Relaxed surfaces of CsAuPdCu4P2 (P4/mmm)

Miller indices refer to the conventional cell with roughly a = 4.2 Å, c = 9.9 Å. A slab's termination, or an adsorbate's site, needn't be the most stable one. Unless it was free, the lattice is the bulk crystal's, which may come from another functional.

A (001) slab (4 Au, 4 Cs, 16 Cu, 8 P and 4 Pd atoms), relaxed in r2SCAN:
36
Lattice="5.8993 0 0 0 5.8993 0 0 0 36.1625" pbc="T T F"
Cs 0 0 8.588
P 2.95 0 10.601
P 0 2.95 10.601
Cu 1.56 1.56 11.466
Cu 4.339 1.56 11.466
Cu 1.56 4.339 11.466
Cu 4.339 4.339 11.466
Au 0 0 13.006
Pd 2.95 0 13.141
Pd 0 2.95 13.141
Au 2.95 2.95 13.278
Cu 1.416 1.416 14.817
Cu 4.484 1.416 14.817
Cu 1.416 4.484 14.817
Cu 4.484 4.484 14.817
P 2.95 0 15.682
P 0 2.95 15.682
Cs 0 0 18.081
Cs 2.95 2.95 18.081
P 2.95 0 20.48
P 0 2.95 20.48
Cu 1.416 1.416 21.345
Cu 4.484 1.416 21.345
Cu 1.416 4.484 21.345
Cu 4.484 4.484 21.345
Au 2.95 2.95 22.885
Pd 2.95 0 23.022
Pd 0 2.95 23.022
Au 0 0 23.156
Cu 1.56 1.56 24.697
Cu 4.339 1.56 24.697
Cu 1.56 4.339 24.697
Cu 4.339 4.339 24.697
P 2.95 0 25.562
P 0 2.95 25.562
Cs 0 0 27.574

A (001) slab with Cs beyond the crystal's formula (1 Au, 2 Cs, 4 Cu, 2 P and 1 Pd atoms), relaxed in r2SCAN:
10
Lattice="4.1715 0 0 0 4.1715 0 0 0 26.2713" pbc="T T F"
Cs 0 0 8.543
P 2.086 2.086 10.537
Cu 2.086 0 11.465
Cu 0 2.086 11.465
Au 0 0 13.136
Pd 2.086 2.086 13.136
Cu 2.086 0 14.806
Cu 0 2.086 14.806
P 2.086 2.086 15.734
Cs 0 0 17.728
